Relaxed crystal structures

Ga3AlO6 (R-3), relaxed in HSE06:
{"group": "R-3", "cell": {"a": 4.924, "c": 26.668}, "sites": [["Ga", "6c", 0, 0, 0.0737], ["Ga", "6c", 0, 0, 0.1785], ["Ga", "6c", 0, 0, 0.3214], ["Al", "6c", 0, 0, 0.4257], ["O", "18f", 0.001, 0.2994, 0.3759], ["O", "18f", 0.011, 0.6956, 0.1245]]}

Y4Ga2O9 (P21/c), relaxed in HSE06:
{"group": "P2_1/c", "cell": {"a": 7.384, "b": 10.803, "c": 10.516, "beta": 90.21}, "sites": [["Y", "4e", 0.6256, 0.7802, 0.1171], ["Y", "4e", 0.1269, 0.7932, 0.1036], ["Y", "4e", 0.627, 0.4389, 0.1268], ["Y", "4e", 0.1215, 0.4123, 0.1186], ["Ga", "4e", 0.1511, 0.1155, 0.1715], ["Ga", "4e", 0.604, 0.1125, 0.1666], ["O", "4e", 0.6578, 0.2619, 0.248], ["O", "4e", 0.0948, 0.253, 0.2636], ["O", "4e", 0.1313, 0.1784, 0.0128], ["O", "4e", 0.0878, 0.9659, 0.2317], ["O", "4e", 0.3796, 0.1106, 0.2435], ["O", "4e", 0.6608, 0.9594, 0.2325], ["O", "4e", 0.6178, 0.1438, -0.0022], ["O", "4e", 0.8651, 0.3985, 0.9915], ["O", "4e", 0.3853, 0.391, 0.0065]]}

Y4Ga2O9 (C2/m), relaxed in HSE06:
{"group": "C2/m", "cell": {"a": 13.37, "b": 3.402, "c": 8.432, "beta": 104.98}, "sites": [["Y", "4i", 0.1345, 0.5, 0.4889], ["Y", "4i", 0.1748, 0.5, 0.1228], ["Ga", "4i", 0.4672, 0.5, 0.1915], ["O", "4i", 0.111, 0, 0.2703], ["O", "4i", 0.3346, 0.5, 0.0543], ["O", "4i", 0.2808, 0.5, 0.38], ["O", "4i", 0.4619, 0, 0.3231], ["O", "2b", 0, 0.5, 0]]}
